Relaxed surfaces of LaCu13 (Fm-3c)

Miller indices refer to the conventional cell with roughly a = 11.5 Å. A slab's termination, or an adsorbate's site, needn't be the most stable one. Unless it was free, the lattice is the bulk crystal's, which may come from another functional.

A (210) slab with S added as an adsorbate (Cu104La8S), relaxed in RPBE with the first 56 atoms held:
113
Lattice="11.7632 0 0 -5.8816 13.1517 0 0 0 25.983" pbc="T T F"
Cu 5.882 2.469 6.697
Cu 0 13.146 6.833
Cu 5.882 13.113 6.847
Cu 0 8.279 6.873
Cu 5.882 5.033 7.046
Cu 0 10.677 7.181
Cu 0 3.961 7.409
Cu 3.762 1.226 7.569
Cu 8.001 1.226 7.569
Cu -1.324 6.254 7.613
Cu 1.324 6.254 7.613
Cu 1.359 1.847 7.829
Cu 10.404 1.847 7.829
Cu 5.882 10.986 8.14
Cu -3.772 12.563 8.095
Cu 3.772 12.563 8.095
Cu 3.769 5.932 8.243
Cu 7.994 5.932 8.243
Cu 5.882 7.447 8.194
La -2.877 9.216 8.446
La 2.877 9.216 8.446
Cu 4.503 3.409 8.526
Cu 7.26 3.409 8.526
Cu -1.381 12.212 8.699
Cu 1.381 12.212 8.699
Cu 2.119 4.048 8.827
Cu 9.645 4.048 8.827
Cu 5.882 1.284 9.013
Cu 0 7.755 9.236
Cu 0 0.266 9.328
Cu 0 5.253 9.494
Cu 5.882 5.285 9.474
Cu 0 10.262 9.622
Cu 0 2.756 9.761
Cu 5.882 9.243 9.939
Cu -2.114 6.487 10.094
Cu 2.114 6.487 10.094
Cu -4.511 11.467 10.22
Cu 4.511 11.467 10.22
Cu 4.511 7.152 10.426
Cu 7.252 7.152 10.426
Cu 3.767 4.648 10.707
Cu 7.996 4.648 10.707
La 2.941 1.315 10.796
La 8.822 1.315 10.796
Cu 5.882 3.089 10.759
Cu 0 12.693 10.833
Cu -2.114 11.134 10.885
Cu 2.114 11.134 10.885
Cu -1.371 8.63 11.165
Cu 1.371 8.63 11.165
Cu -1.371 4.315 11.372
Cu 1.371 4.315 11.372
Cu -3.767 9.295 11.498
Cu 3.767 9.295 11.498
Cu 0 6.539 11.652
Cu 5.887 13.049 11.791
Cu 5.877 5.539 11.975
Cu -0.002 10.518 12.115
Cu 5.885 10.528 12.091
Cu -0.001 2.373 12.25
Cu 5.881 8.005 12.415
Cu 5.88 1.37 12.564
Cu -3.756 11.76 12.701
Cu 3.765 11.754 12.694
Cu 4.494 3.599 12.865
Cu 7.243 3.596 12.873
Cu 1.357 12.417 13.04
Cu -1.348 12.417 13.069
Cu -2.105 9.905 13.345
Cu 2.106 9.914 13.345
Cu 0.002 8.356 13.408
Cu 9.642 3.249 13.518
Cu -0.008 4.803 13.471
La -2.938 6.582 13.461
La 2.927 6.586 13.451
Cu 2.106 3.233 13.555
Cu 10.4 0.744 13.761
Cu 1.368 0.75 13.767
Cu 4.517 9.609 13.974
Cu 7.244 9.602 13.975
Cu 3.769 1.416 14.107
Cu 7.988 1.411 14.097
Cu 5.889 11.803 14.254
Cu 5.882 5.182 14.451
Cu 5.856 2.643 14.75
Cu 0.005 10.781 14.653
Cu -0.006 2.602 14.803
Cu 5.881 7.696 14.942
Cu 5.907 0.125 15.036
Cu 0.003 6.628 15.251
Cu 3.748 3.927 15.402
Cu 8.018 3.906 15.398
Cu -1.32 8.788 15.507
Cu 1.326 8.793 15.514
Cu -1.332 4.516 15.628
Cu 1.32 4.513 15.626
La 2.959 11.861 15.685
La -2.938 11.854 15.824
Cu 9.634 1.964 15.906
Cu -0.065 0.395 15.974
Cu 2.076 1.99 15.987
Cu -3.748 8.521 16.042
Cu 3.748 8.532 16.046
Cu 5.877 10.035 16.037
Cu 4.599 6.121 16.386
Cu 7.182 6.112 16.379
Cu -2.203 6.646 16.44
Cu 2.217 6.638 16.424
Cu 7.224 1.703 16.549
Cu 4.624 1.672 16.691
Cu 5.889 3.968 16.802
S 2.852 0.743 17.702
